Relaxed surfaces of RbAsH2 (Pmmn)

Miller indices refer to the conventional cell with roughly a = 4.6 Å, b = 5.7 Å, c = 7.4 Å. A slab's termination, or an adsorbate's site, needn't be the most stable one. Unless it was free, the lattice is the bulk crystal's, which may come from another functional.

A (001) slab (4 As, 8 H and 4 Rb atoms), relaxed in r2SCAN+rVV10:
16
Lattice="4.5606 0 0 0 5.6642 0 0 0 27.0909" pbc="T T F"
As 3.42 4.248 7.922
Rb 1.14 1.416 8.066
H 2.332 4.248 8.997
H 4.509 4.248 8.997
H 0.044 1.416 10.785
H 2.236 1.416 10.785
Rb 3.42 4.248 11.736
As 1.14 1.416 11.847
As 3.42 4.248 15.244
Rb 1.14 1.416 15.355
H 2.324 4.248 16.306
H 4.517 4.248 16.306
H 0.052 1.416 18.094
H 2.229 1.416 18.094
Rb 3.42 4.248 19.025
As 1.14 1.416 19.169

A (110) slab (6 As, 12 H and 6 Rb atoms), relaxed in r2SCAN+rVV10:
24
Lattice="7.272 0 0 0 7.3025 0 0 0 24.7119" pbc="T T F"
H 3.721 2.514 7.632
H 0.085 4.789 7.632
As 4.306 1.766 8.825
Rb 0.653 1.852 8.816
As 0.67 5.536 8.825
Rb 4.289 5.45 8.816
H 3.497 2.634 9.789
H 7.133 4.668 9.789
H 1.852 2.784 11.501
H 5.488 4.519 11.501
As 1.164 1.725 12.356
Rb 4.8 1.78 12.356
Rb 1.164 5.522 12.356
As 4.8 5.578 12.356
H 0.476 2.784 13.211
H 4.112 4.519 13.211
H 6.103 2.634 14.923
H 2.467 4.668 14.923
As 5.293 1.766 15.887
Rb 1.675 1.852 15.896
As 1.657 5.536 15.887
Rb 5.311 5.45 15.896
H 5.879 2.514 17.08
H 2.243 4.789 17.08

A (111) slab (8 As, 16 H and 8 Rb atoms), relaxed in r2SCAN+rVV10:
32
Lattice="7.272 0 0 2.8602 8.1207 0 0 0 27.7906" pbc="T T F"
H 0.886 0.466 7.631
As 3.94 7.252 8.35
Rb 7.614 7.588 8.418
H 5.72 2.661 8.525
H 3.457 7.875 9.665
Rb 1.449 2.564 9.901
As 5.083 2.689 9.91
H 5.863 1.437 10.311
Rb 4.898 5.847 11.433
As 8.497 5.832 11.405
H 9.415 7.038 11.56
H 2.713 0.592 11.946
H 7.819 6.13 12.744
As 1.922 1.114 13.146
Rb 5.538 1.094 13.151
H 4.227 7.849 13.452
H 6.149 5.636 14.338
Rb 1.978 4.27 14.639
As 5.593 4.25 14.644
H 9.829 7.355 15.047
H 4.802 4.772 15.844
H 8.232 6.447 16.231
Rb 5.477 7.638 16.357
As 9.151 7.653 16.385
H 1.653 3.927 17.479
As 2.433 2.675 17.881
Rb 6.067 2.8 17.89
H 6.918 5.61 18.126
H 1.796 2.704 19.265
Rb 2.762 5.897 19.372
As 6.435 6.233 19.441
H 6.629 4.898 20.159

A (112) slab (10 As, 20 H and 10 Rb atoms), relaxed in r2SCAN+rVV10:
40
Lattice="7.272 0 0 -1.5517 10.1883 0 0 0 28.7959" pbc="T T F"
H -0.603 9.206 7.762
As -0.506 7.701 7.997
Rb 3.173 7.859 8.219
H 5.726 0.667 9.312
H -1.008 7.877 9.435
Rb 0.194 5.382 10.515
Rb 1.481 0.169 10.578
As 3.829 5.184 10.56
H 4.501 6.557 10.638
H 4.326 9.151 10.642
As 5.119 0.29 10.658
H 3.172 5.402 11.924
H 1.192 7.823 11.92
As 1.251 2.857 12.91
Rb 4.931 2.835 13.078
H -0.1 6.534 13.137
Rb 4.001 7.918 13.227
As 0.362 7.987 13.193
H 2.158 3.9 13.547
H 0.497 2.659 14.224
H 5.467 5.612 14.572
H 3.806 4.371 15.249
As 5.602 0.285 15.603
Rb 1.963 0.354 15.569
H 6.063 1.737 15.659
Rb 1.033 5.436 15.718
As 4.713 5.415 15.885
H 4.771 0.449 16.876
H 2.791 2.87 16.872
As 0.845 7.981 18.138
H 1.463 1.715 18.158
As 2.134 3.087 18.236
Rb 4.483 8.102 18.218
H 0.086 9.309 18.154
Rb 5.77 2.889 18.281
H 6.972 0.394 19.361
H 0.238 7.604 19.484
Rb 2.79 0.412 20.577
As 6.469 0.57 20.799
H 5.015 9.253 21.034

A (111) slab (8 As, 16 H and 8 Rb atoms), relaxed in r2SCAN+rVV10:
32
Lattice="7.272 0 0 2.8602 8.1207 0 0 0 29.4407" pbc="T T F"
H 8.035 4.212 7.781
As 7.523 4.26 9.213
H 7.365 2.746 9.262
Rb 3.914 4.279 9.251
H 0.869 0.527 10.026
Rb 7.827 7.336 10.814
As 4.201 7.418 10.788
H 5.541 2.16 11.093
H 3.423 7.844 12.033
Rb 1.23 2.628 12.263
As 4.89 2.709 12.359
H 4.076 1.435 12.557
H 9.102 7.062 13.631
As 8.413 5.732 13.925
Rb 4.776 5.861 13.918
H 2.617 0.623 14.258
H 7.758 6.295 15.183
Rb 5.6 1.057 15.522
As 1.962 1.186 15.516
H 4.133 7.977 15.809
H 6.299 5.484 16.883
As 5.486 4.209 17.082
Rb 1.874 4.29 17.177
H 2.541 7.194 17.407
H 4.834 4.758 18.348
Rb 5.409 7.703 18.627
As 9.035 7.621 18.652
H 9.507 6.391 19.415
Rb 6.462 2.639 20.19
As 2.852 2.659 20.227
H 3.011 4.172 20.179
H 2.34 2.706 21.659

A (112) slab (10 As, 20 H and 10 Rb atoms), relaxed in r2SCAN+rVV10 with the first 18 atoms held:
40
Lattice="7.272 0 0 -1.5517 10.1883 0 0 0 31.1695" pbc="T T F"
H 3.337 5.385 13.035
H 1.075 7.841 13.042
As 1.164 2.742 14.229
Rb 4.8 2.805 14.29
H -0.299 6.65 14.266
Rb 4.024 7.943 14.333
H 1.851 4.098 14.357
As 0.388 8.006 14.394
H 0.476 2.908 15.581
H 5.487 5.364 15.588
Rb 1.94 0.328 16.836
As 5.576 0.265 16.775
H 4.112 4.173 16.812
H 6.263 1.621 16.904
Rb 1.164 5.466 16.879
As 4.8 5.529 16.94
H 4.888 0.431 18.127
H 2.627 2.886 18.134
H 0.773 3.099 7.986
H -0.064 1.279 8.872
As 0.302 2.672 9.367
Rb 3.951 2.723 9.358
H 5.428 0.117 10.489
H 3.91 6.776 11.45
As 4.115 5.293 11.726
Rb 1.111 0.256 11.809
As 4.766 0.316 11.847
Rb 0.462 5.2 11.755
H 2.559 9.133 11.768
As 1.198 7.955 19.323
As 1.849 2.978 19.443
Rb 5.502 3.071 19.414
Rb 4.852 8.016 19.361
H 1.853 9.327 19.401
H 2.053 1.495 19.719
H 0.535 8.154 20.68
Rb 2.012 5.548 21.812
As 5.662 5.6 21.802
H 6.027 6.992 22.298
H 5.19 5.173 23.184

A (001) slab (6 As, 12 H and 6 Rb atoms), relaxed in r2SCAN+rVV10 with the first 12 atoms held:
24
Lattice="4.5606 0 0 0 5.6642 0 0 0 36.0424" pbc="T T F"
H 2.324 4.248 13.487
H 4.516 4.248 13.487
H 0.044 1.416 15.253
H 2.236 1.416 15.253
Rb 3.42 4.248 16.226
As 1.14 1.416 16.314
As 3.42 4.248 19.728
Rb 1.14 1.416 19.816
H 2.324 4.248 20.79
H 4.516 4.248 20.79
H 0.044 1.416 22.555
H 2.236 1.416 22.555
H 0.052 1.416 7.92
H 2.228 1.416 7.92
Rb 3.42 4.248 8.946
As 1.14 1.416 8.986
As 3.42 4.248 12.427
Rb 1.14 1.416 12.498
Rb 3.42 4.248 23.544
As 1.14 1.416 23.615
Rb 1.14 1.416 27.096
As 3.42 4.248 27.056
H 2.332 4.248 28.122
H 4.509 4.248 28.122

A (110) slab (10 As, 20 H and 10 Rb atoms), relaxed in r2SCAN+rVV10 with the first 12 atoms held:
40
Lattice="7.272 0 0 0 7.3025 0 0 0 31.8164" pbc="T T F"
H 0.476 2.769 13.21
H 4.112 4.534 13.21
H 6.263 2.769 15.055
H 2.627 4.534 15.055
As 5.576 1.707 15.908
Rb 1.94 1.795 15.908
Rb 5.576 5.508 15.908
As 1.94 5.595 15.908
H 4.888 2.769 16.762
H 1.252 4.534 16.762
H 3.403 2.769 18.607
H 7.039 4.534 18.607
H 3.723 2.511 7.614
H 0.087 4.791 7.614
As 4.312 1.768 8.809
Rb 0.66 1.852 8.815
As 0.676 5.534 8.809
Rb 4.296 5.451 8.815
H 3.5 2.633 9.773
H 7.136 4.67 9.773
H 1.862 2.78 11.518
H 5.498 4.522 11.518
Rb 4.807 1.786 12.315
Rb 1.171 5.517 12.315
As 1.183 1.712 12.368
As 4.819 5.59 12.368
As 2.696 1.712 19.448
As 6.332 5.59 19.448
Rb 6.344 1.786 19.501
Rb 2.708 5.517 19.501
H 2.017 2.78 20.299
H 5.653 4.522 20.299
H 0.38 2.633 22.043
H 4.016 4.67 22.043
As 6.839 1.768 23.008
Rb 3.22 1.852 23.001
As 3.203 5.534 23.008
Rb 6.856 5.451 23.001
H 0.157 2.511 24.202
H 3.793 4.791 24.202

A (112) slab (14 As, 28 H and 14 Rb atoms), relaxed in r2SCAN+rVV10:
56
Lattice="7.272 0 0 -1.5517 10.1883 0 0 0 33.8881" pbc="T T F"
H -0.568 9.211 7.77
As -0.47 7.706 8.007
Rb 3.207 7.847 8.214
H 5.761 0.711 9.317
H -0.965 7.885 9.447
As 3.857 5.159 10.546
Rb 0.224 5.385 10.529
Rb 1.524 0.185 10.579
H 4.545 6.525 10.619
H 4.385 9.162 10.603
As 5.159 0.289 10.651
H 3.224 5.379 11.921
H 1.219 7.841 11.917
As 1.292 2.866 12.928
Rb 4.961 2.814 13.09
H -0.029 6.537 13.157
Rb 4.029 7.931 13.183
As 0.386 8.003 13.189
H 2.226 3.877 13.58
H 0.544 2.654 14.242
H 5.482 5.405 14.413
Rb 1.982 0.334 15.607
As 5.61 0.288 15.603
H 4.124 4.164 15.603
Rb 1.14 5.45 15.7
H 6.32 1.626 15.783
As 4.796 5.523 15.772
H 2.598 2.902 16.931
H 4.917 0.415 16.957
H 1.196 1.691 18.105
As 1.168 7.983 18.116
Rb 4.823 8.055 18.188
As 1.905 3.029 18.285
Rb 5.534 2.983 18.281
H 1.839 9.341 18.285
H 0.481 8.1 19.475
H 6.972 0.663 19.646
H 3.737 9.629 20.308
As 5.577 5.502 20.699
Rb 1.934 5.574 20.705
H 5.993 6.969 20.731
Rb 2.554 0.503 20.798
As 6.223 0.451 20.96
H 4.744 5.664 21.971
H 2.74 8.126 21.967
As 2.357 3.029 23.237
Rb 5.992 3.132 23.309
H 1.579 4.344 23.285
H 1.419 6.98 23.269
As 2.106 8.346 23.342
Rb 5.74 8.12 23.359
H -0.344 5.621 24.441
H 1.754 2.606 24.571
Rb 2.757 5.658 25.674
As -0.838 5.799 25.881
H 6.532 4.294 26.118

A (221) slab (12 As, 24 H and 12 Rb atoms), relaxed in r2SCAN+rVV10:
48
Lattice="7.272 0 0 2.8602 15.0309 0 0 0 26.6053" pbc="T T F"
H 1.23 1.611 7.8
H 4.631 3.718 8.262
As 1.525 0.442 8.74
Rb 5.216 0.756 8.83
H 1.686 8.282 9.086
Rb 1.535 4.112 9.604
As 5.176 4.258 9.581
H 5.347 11.073 9.739
H 1.013 1.263 9.931
As 8.153 7.624 10.204
Rb 4.546 7.748 10.168
H 4.331 3.246 10.358
As 4.581 11.248 11.045
Rb 8.238 11.186 11.02
H 1.703 8.376 11.252
H 6.451 0.806 11.625
H 5.362 10.091 11.672
H 2.588 2.455 11.89
Rb 5.013 14.597 12.076
As 8.668 14.558 12.155
Rb 5.739 3.281 12.983
H 6.193 7.917 12.96
As 2.121 3.259 13.1
H 4.975 0.306 13.173
H 2.541 9.687 13.432
As 5.394 6.735 13.506
H 1.322 2.077 13.645
Rb 1.776 6.713 13.623
Rb 5.363 10.427 14.529
As 8.979 10.466 14.45
H 4.927 7.539 14.715
H 5.013 14.934 14.933
H 8.336 9.187 14.98
H 5.812 1.617 15.353
As 5.794 13.777 15.56
Rb 9.41 13.839 15.585
H 3.184 6.748 16.247
Rb 2.969 2.246 16.437
As 6.634 2.37 16.401
H 6.503 8.731 16.674
H 5.028 13.952 16.867
As 2.34 5.735 17.024
Rb 5.981 5.882 17.002
H 5.83 1.712 17.519
Rb 2.3 9.238 17.775
As 5.991 9.552 17.865
H 2.884 6.276 18.343
H 6.285 8.383 18.805

A (221) slab (18 As, 36 H and 18 Rb atoms), relaxed in r2SCAN+rVV10:
72
Lattice="7.272 0 0 2.8602 15.0309 0 0 0 31.7827" pbc="T T F"
H 1.049 1.565 7.652
H 4.519 3.797 8.134
As 1.459 0.443 8.606
Rb 5.148 0.759 8.644
H 1.75 8.262 9.222
As 5.162 4.236 9.446
Rb 1.513 4.086 9.489
H 0.934 1.258 9.795
H 5.412 10.953 9.858
H 4.331 3.203 10.211
As 8.227 7.569 10.325
Rb 4.621 7.666 10.308
Rb 8.334 11.118 11.127
As 4.685 11.17 11.181
H 1.77 8.307 11.388
H 6.443 0.776 11.546
H 5.453 10.004 11.805
H 2.695 2.465 11.867
As 8.497 14.577 11.947
Rb 4.865 14.605 11.958
Rb 5.605 3.242 12.874
As 1.967 3.264 12.943
H 4.885 0.327 13.022
H 6.302 7.875 13.117
H 1.368 1.999 13.549
H 2.622 9.611 13.518
Rb 1.929 6.663 13.747
As 5.568 6.662 13.681
Rb 5.518 10.373 14.637
As 9.156 10.406 14.593
H 4.976 7.478 14.827
H 6.26 14.994 14.862
H 8.56 9.139 15.202
H 7.075 1.645 15.284
As 5.571 13.766 15.448
Rb 9.204 13.825 15.41
As 6.356 2.484 16.335
Rb 2.724 2.425 16.373
H 4.852 14.605 16.499
H 3.368 7.111 16.58
H 5.667 1.256 16.921
H 6.951 8.772 16.956
Rb 6.409 5.877 17.146
As 2.772 5.844 17.19
Rb 2.726 9.587 18.036
As 6.36 9.588 18.102
H 3.287 14.251 18.234
H 2.034 6.639 18.265
H 5.625 8.375 18.666
H 4.182 0.892 18.76
As 2.689 12.986 18.839
Rb 6.322 13.008 18.909
Rb 7.062 1.645 19.825
As 3.43 1.673 19.836
H 9.232 13.785 19.915
H 6.474 6.246 19.977
H 2.624 0.443 20.237
H 2.885 7.943 20.395
As 7.242 5.08 20.602
Rb 3.593 5.132 20.656
Rb 7.306 8.584 21.475
As 3.7 8.681 21.457
H 7.596 13.047 21.572
H 6.515 5.297 21.924
H 3.721 14.992 21.988
As 6.765 12.014 22.337
Rb 3.142 12.164 22.294
H 2.905 7.988 22.561
Rb 3.919 0.46 23.138
As 0.336 0.776 23.176
H 7.408 12.453 23.649
H 3.607 14.685 24.13

A (123) slab (18 As, 36 H and 18 Rb atoms), relaxed in r2SCAN+rVV10:
72
Lattice="10.3058 0 0 -0.9233 10.6971 0 0 0 33.1782" pbc="T T F"
H 8.101 9.959 8.043
As 7.973 0.3 8.443
Rb 6.224 7.589 8.919
H 6.895 4.185 9.34
As 5.421 4.275 9.716
H 6.928 10.302 9.813
H 9.25 7.792 10.193
Rb 5.382 0.822 10.544
Rb 0.147 0.3 10.813
H 5.754 5.19 10.901
As 3.63 8.096 11.431
H 7.631 8.571 11.423
H 4.927 7.316 11.647
As 8.833 7.657 11.652
Rb 8.123 4.236 12.185
Rb 3.161 4.629 12.205
H 6.689 10.594 12.294
H 3.948 9 12.624
As 2.641 1.059 13.105
H 6.703 1.697 13.132
H 3.995 0.369 13.204
As 7.952 0.865 13.42
H 5.467 3.67 13.756
H 3.091 2.179 14.032
Rb 1.145 8.219 13.973
Rb 6.318 8.082 14.088
As 0.438 4.573 14.604
H 4.564 5.458 14.644
H 1.715 3.807 14.939
As 5.771 4.574 14.948
H 3.568 7.428 15.457
H 0.815 5.692 15.571
Rb 0.183 1.149 15.803
Rb 5.218 1.093 15.844
H 2.599 9.198 16.316
As 8.863 8.355 16.477
As 3.763 8.289 16.701
H -0.28 7.446 16.862
Rb 8.331 4.854 17.334
Rb 3.06 4.798 17.375
H 2.428 0.256 17.607
H 9.057 9.216 17.721
As 7.777 1.374 18.231
H 1.528 2.141 18.239
H 8.984 0.489 18.534
As 2.805 1.375 18.575
H 0.152 3.769 19.146
Rb 6.307 8.563 19.09
Rb 1.174 8.425 19.206
H 8.081 2.278 19.422
As 5.596 5.082 19.758
H 6.845 4.251 20.046
H 9.554 5.579 19.975
As 0.602 4.889 20.073
H 8.677 7.644 20.554
H 5.937 6.051 20.885
Rb 0.082 1.318 20.973
Rb 5.425 1.711 20.993
As 3.792 8.988 21.527
H 7.698 9.329 21.531
As 8.995 8.549 21.748
H 4.994 8.073 21.755
H 7.795 0.758 22.278
Rb 3.095 5.648 22.366
Rb 8.166 5.126 22.634
H 3.376 8.852 22.986
H 5.697 6.343 23.365
As 8.127 1.673 23.462
H 6.654 1.763 23.838
Rb 6.401 9.056 24.259
As 5.576 5.647 24.735
H 4.524 6.686 25.135

A (221) slab (12 As, 24 H and 12 Rb atoms), relaxed in r2SCAN+rVV10 with the first 24 atoms held:
48
Lattice="7.272 0 0 2.8602 15.0309 0 0 0 27.4967" pbc="T T F"
H 6.973 10.88 11.335
H 5.487 3.348 11.402
As 1.164 0.399 11.563
Rb 4.8 0.485 11.584
Rb 1.164 4.092 12.461
As 4.8 4.178 12.482
H 0.476 1.229 12.643
H 1.851 8.728 12.71
H 4.112 2.944 13.061
H 5.487 10.444 13.127
As 8.436 7.495 13.289
Rb 4.8 7.58 13.31
Rb 8.436 11.188 14.187
As 4.8 11.273 14.208
H 6.263 0.793 14.436
H 7.748 8.325 14.369
H 4.112 10.04 14.786
H 2.627 2.508 14.853
As 8.436 14.591 15.015
Rb 4.8 14.676 15.035
As 1.94 3.338 15.934
Rb 5.576 3.253 15.913
H 4.888 0.39 16.095
H 6.263 7.889 16.162
H 8.119 4.656 7.668
H 4.804 9.387 8.846
Rb 4.226 5.138 9.115
As 7.852 5.103 9.095
H 8.039 11.469 9.512
H 7.66 3.664 9.556
Rb 7.696 8.48 9.919
As 4.029 8.573 9.877
H 1.29 1.606 10.644
Rb 3.902 12.064 10.713
As 7.55 12.171 10.774
H 4.761 9.289 11.01
H 8.475 9.479 16.487
As 5.685 6.598 16.723
Rb 2.062 6.705 16.784
H 1.814 2.131 16.853
As 9.206 10.195 17.62
Rb 5.54 10.289 17.578
H 2.715 0.074 17.94
H 5.196 7.299 17.984
Rb 9.009 13.63 18.381
As 5.384 13.665 18.401
H 8.431 9.381 18.65
H 5.116 14.112 19.829

A (213) slab (14 As, 28 H and 14 Rb atoms), relaxed in r2SCAN+rVV10 with the first 24 atoms held:
56
Lattice="10.3058 0 0 4.208 11.464 0 0 0 28.7137" pbc="T T F"
As 3.777 5.079 12.04
H 2.54 5.97 12.111
H 0.397 0.287 12.173
Rb 9.372 8.623 12.74
Rb 4.262 8.607 12.78
H 9.029 5.479 13.348
H 11.094 11.26 13.41
As 5.649 0.687 13.481
As 0.664 0.625 13.636
H 9.732 1.515 13.707
H 11.797 7.297 13.769
Rb 6.258 4.169 14.337
Rb 11.455 4.153 14.377
H 5.916 1.024 14.944
H 7.981 6.806 15.006
As 6.744 7.696 15.077
As 12.065 7.634 15.233
H 10.827 8.525 15.304
H 8.684 2.842 15.366
Rb 7.353 11.178 15.933
Rb 12.55 11.162 15.974
H 7.011 8.034 16.541
H 4.868 2.352 16.603
As 3.631 3.242 16.674
Rb 4.403 10.687 8.254
H 1.754 2.14 8.417
As 10.651 2.677 8.678
Rb 11.381 5.951 9.72
H 6.179 8.45 10.102
H 13.256 8.731 10.117
H 10.917 2.679 10.187
As 11.939 9.521 10.153
As 7.004 9.721 10.277
H 4.238 5.766 10.762
H 5.832 10.395 11.001
Rb 3.08 1.588 11.201
Rb 8.298 1.606 11.209
H 12.167 9.852 11.629
H 9.976 4.16 11.9
As 8.764 5.099 11.889
As 8.949 3.222 16.824
H 7.737 4.161 16.814
H 9.754 9.933 17.085
Rb 4.328 6.733 17.513
Rb 9.415 6.715 17.505
H 5.784 9.39 17.713
H 3.169 2.555 17.952
As 4.612 10.064 18.436
H 6.797 5.642 18.527
As 9.983 10.264 18.561
H 8.665 11.054 18.596
H 5.437 11.335 18.612
Rb 6.332 2.37 18.994
As 7.062 5.644 20.036
H 5.653 6.181 20.297
Rb 7.212 9.098 20.46

A (122) slab (12 As, 24 H and 12 Rb atoms), relaxed in r2SCAN+rVV10:
48
Lattice="9.2418 0 0 3.4715 10.1601 0 0 0 29.089" pbc="T T F"
H 12.222 9.639 7.75
As 8.298 0.818 8.34
Rb 9.925 8.05 9.011
H 9.032 4.89 9.389
H 8.176 0.144 9.721
H 3.568 7.001 9.772
As 7.796 5.493 10.055
Rb 5.225 9.763 10.131
Rb 6.515 2.266 10.842
H 8.675 6.099 11.156
H 11.93 8.353 11.236
As 3.396 6.999 11.286
H 9.132 8.306 11.845
Rb 1.439 4.163 12.024
As 8.13 9.442 11.97
H 8.456 0.362 12.106
H 5.603 0.092 12.85
As 9.326 1.056 13.144
H 8.487 2.331 13.058
Rb 6.408 6.354 13.055
As 4.475 3.283 13.791
H 5.337 2.036 13.961
Rb 10.928 8.264 14.104
H 8.485 4.426 14.323
H 5.354 4.065 14.766
Rb 2.911 0.227 14.985
H 8.502 6.454 15.128
As 9.364 5.208 15.298
As 4.513 7.435 15.945
Rb 7.431 2.136 16.034
H 5.352 6.159 16.03
H 8.236 8.398 16.239
H 5.383 8.129 16.983
Rb 3.159 4.328 17.065
As 9.181 9.209 17.118
H 4.707 0.185 17.244
As 1.201 1.492 17.803
H 1.909 0.138 17.853
H 5.164 2.392 17.933
Rb 7.324 6.225 18.247
As 6.043 2.998 19.034
Rb 12.086 8.888 18.958
H 1.029 1.49 19.317
H 5.663 8.346 19.368
H 4.807 3.601 19.7
Rb 3.914 0.441 20.078
As 5.541 7.673 20.749
H 5.089 9.012 21.339

A (122) slab (18 As, 36 H and 18 Rb atoms), relaxed in r2SCAN+rVV10:
72
Lattice="9.2418 0 0 3.4715 10.1601 0 0 0 35.116" pbc="T T F"
H 12.241 9.681 7.8
As 8.334 0.858 8.408
Rb 9.899 8.103 9.036
H 8.921 4.992 9.3
H 8.202 0.168 9.778
H 3.611 7.059 9.775
As 7.71 5.559 10.039
Rb 5.244 9.721 10.178
Rb 6.517 2.285 10.892
H 8.627 6.115 11.136
H 11.886 8.344 11.247
As 3.339 6.983 11.272
Rb 10.64 4.126 11.898
H 9.138 8.288 11.915
As 8.148 9.438 12.019
H 8.438 0.365 12.156
H 5.608 0.075 12.925
Rb 6.348 6.377 13.041
H 8.519 2.321 13.126
As 9.351 1.039 13.171
As 4.426 3.278 13.785
H 5.307 2.05 13.994
H 8.397 4.537 14.083
Rb 10.993 8.254 14.137
H 5.275 4.094 14.759
Rb 2.917 0.207 15.042
As 9.282 5.211 15.129
H 8.456 6.492 15.071
Rb 7.439 2.229 16.042
As 4.57 7.35 16.012
H 5.402 6.077 16.133
H 8.501 8.61 16.101
Rb 2.854 4.299 16.959
H 5.045 0.418 17.063
H 5.404 8.06 17.073
As 9.333 9.294 17.184
As 1.035 1.32 17.932
H 4.963 2.553 18.043
H 1.851 0.036 18.053
Rb 7.514 6.315 18.157
H 1.867 2.003 19.015
H 4.966 4.536 18.983
As 5.797 3.263 19.104
Rb 2.928 8.385 19.074
H 1.911 4.121 20.045
As 10.327 5.402 19.987
Rb 3.979 0.246 20.074
H 5.092 6.52 20.357
Rb 8.616 2.359 20.979
H 11.212 6.076 21.033
H 5.06 8.563 21.122
As 5.942 7.335 21.331
As 10.258 9.575 21.945
H 11.09 8.293 21.99
Rb 4.019 4.236 22.075
H 1.288 0.378 22.191
H 7.699 0.088 22.96
As 2.219 1.175 23.097
H 1.23 2.325 23.201
Rb 8.97 6.488 23.218
As 7.029 3.63 23.844
H 7.723 2.269 23.869
H 1.741 4.499 23.98
Rb 3.851 8.329 24.224
Rb 5.123 0.892 24.938
As 2.657 5.055 25.077
H 7.936 0.285 25.338
H 6.757 3.554 25.341
H 10.689 5.621 25.816
Rb 9.711 2.511 26.08
As 11.276 9.756 26.708
H 7.368 0.933 27.316
